Relaxed point defects in HfAs2 (Pnma)

Each is one defect in a periodic cell, named by the atoms that it adds and removes. Nearby atoms may have rearranged, and its site needn't be the most stable one. Unless it was free, the lattice is the bulk crystal's, which may come from another functional.

One interstitial Si atom (As48Hf24Si), relaxed in r2SCAN with the lattice free:
73
Lattice="-6.8037 0 9.0163 -6.8481 11.0725 -0.0335 -13.7852 22.1451 -18.1667" pbc="T T T"
Hf -18.96 30.413 -16.607
As -14.029 21.221 -16.165
Hf -15.658 23.111 -15.072
As -17.742 24.914 -15.026
As -12.933 19.311 -13.965
As -21.425 28.572 -13.277
As -14.582 21.221 -13.215
As -9.765 15.664 -12.283
As -16.606 23.067 -12.289
Hf -11.89 17.492 -12.156
Hf -18.682 24.935 -12.217
Hf -15.244 21.221 -10.567
Hf -22.134 28.59 -10.613
As -13.183 19.362 -10.453
As -20.029 26.732 -10.478
As -11.113 17.544 -9.487
As -17.856 21.221 -9.496
As -17.965 24.912 -9.524
As -23.188 26.749 -8.764
As -16.295 19.352 -8.725
As -16.295 23.089 -8.725
As -14.274 17.529 -7.784
As -14.263 21.221 -7.786
As -21.116 24.898 -7.805
Hf -12.174 19.376 -7.661
Hf -12.177 15.688 -7.648
Hf -18.915 23.101 -7.557
Hf -15.564 19.364 -6.074
Hf -22.419 26.751 -6.101
Hf -8.716 12.005 -6.041
As -24.524 28.556 -5.974
As -10.827 13.885 -5.907
As -17.612 21.221 -5.89
As -6.011 8.288 -4.964
As -12.892 15.696 -4.973
As -19.736 23.13 -4.949
As -7.624 10.148 -4.289
As -14.508 17.527 -4.22
As -21.38 24.942 -4.228
As -16.667 19.289 -3.379
As -9.819 12.08 -3.345
Hf -18.736 21.221 -3.181
Hf -4.941 6.434 -3.1
Hf -11.845 13.877 -3.106
Hf -8.725 10.148 -1.854
Hf -15.299 17.517 -1.566
As -6.409 8.281 -1.532
Hf -15.241 13.851 -1.529
As -13.138 12.007 -1.403
As -13.136 15.709 -1.395
As -11.144 10.148 -0.481
As -4.224 6.457 -0.407
As -11.069 13.825 -0.437
Si -6.856 10.148 -0.217
As -9.454 8.358 0.293
As -9.454 11.938 0.293
As -16.296 15.693 0.319
As -7.375 6.471 1.312
As -14.23 13.84 1.266
Hf -5.284 4.608 1.436
Hf -12.13 11.993 1.389
Hf -15.527 15.69 2.982
Hf -8.721 8.257 3.061
As -10.784 10.148 3.11
As -17.653 17.527 3.074
As -5.999 4.601 4.11
As -12.815 12.009 4.052
As -14.464 13.842 4.83
As -9.676 4.632 5.817
As -9.669 8.302 5.845
Hf -11.749 10.148 5.876
As -6.364 0.943 7.517
Hf -8.407 2.779 7.517
